Relaxed point defects in Nb5Ge (Cmmm)

Each is one defect in a periodic cell, named by the atoms that it adds and removes. Nearby atoms may have rearranged, and its site needn't be the most stable one. Unless it was free, the lattice is the bulk crystal's, which may come from another functional.

One interstitial Ni atom (Ge12Nb60Ni), relaxed in r2SCAN with the lattice free:
73
Lattice="-6.7517 6.7998 -6.9275 -6.7517 -6.7997 -6.9274 -27.0069 0.0001 -13.8549" pbc="T T T"
Ge -38.234 0.001 -25.956
Nb -35.868 0.001 -24.317
Ge -33.754 0.001 -22.463
Nb -33.739 -2.296 -20.791
Nb -31.49 0.001 -20.791
Ni -28.395 0.001 -20.791
Nb -33.739 2.297 -20.791
Nb -29.248 -4.616 -19.069
Nb -27.008 -2.16 -19.104
Nb -27.008 2.161 -19.104
Nb -29.248 4.617 -19.069
Nb -31.517 -2.203 -19.042
Nb -31.517 2.204 -19.042
Ge -29.474 0.001 -18.841
Ge -24.467 0.001 -18.845
Nb -26.979 0.001 -17.398
Nb -26.994 -4.533 -17.335
Nb -29.251 -2.272 -17.312
Nb -24.732 -2.292 -17.316
Nb -22.364 0.001 -17.265
Nb -29.251 2.273 -17.312
Nb -24.732 2.293 -17.316
Nb -26.994 4.534 -17.335
Nb -24.765 -4.596 -15.612
Nb -26.997 -2.153 -15.611
Nb -22.496 -2.183 -15.585
Ge -24.73 0.001 -15.626
Nb -26.997 2.154 -15.611
Nb -22.496 2.184 -15.585
Nb -24.765 4.597 -15.612
Ge -20.237 0 -15.5
Nb -22.576 -4.467 -13.863
Nb -20.24 -2.317 -13.863
Nb -24.774 -2.234 -13.863
Nb -26.987 0.001 -13.863
Nb -22.503 0.001 -13.863
Nb -17.965 0 -13.863
Nb -24.774 2.235 -13.863
Nb -20.24 2.318 -13.863
Nb -22.576 4.468 -13.863
Ge -20.237 0 -12.226
Nb -15.702 -4.596 -12.112
Nb -17.989 -2.188 -12.133
Nb -13.494 -2.153 -12.116
Ge -15.746 0 -12.107
Nb -17.989 2.189 -12.133
Nb -13.494 2.154 -12.116
Nb -15.702 4.597 -12.112
Nb -18.128 0 -10.452
Nb -13.49 -4.533 -10.392
Nb -15.747 -2.272 -10.415
Nb -11.229 -2.292 -10.411
Nb -15.747 2.273 -10.415
Nb -11.229 2.293 -10.411
Nb -13.49 4.534 -10.392
Nb -13.476 0 -10.329
Ge -15.971 0 -8.886
Ge -10.964 0 -8.882
Nb -11.237 -4.611 -8.666
Nb -8.95 -2.202 -8.687
Nb -8.95 2.203 -8.687
Nb -11.237 4.612 -8.666
Nb -13.505 -2.16 -8.623
Nb -13.505 2.161 -8.623
Nb -8.968 -4.565 -6.936
Nb -11.146 -2.29 -6.936
Nb -12.646 0 -6.936
Nb -9.026 0 -6.936
Nb -11.146 2.291 -6.936
Nb -8.968 4.566 -6.936
Ge -6.747 0 -5.264
Nb -4.625 0 -3.42
Ge -2.243 0 -1.765
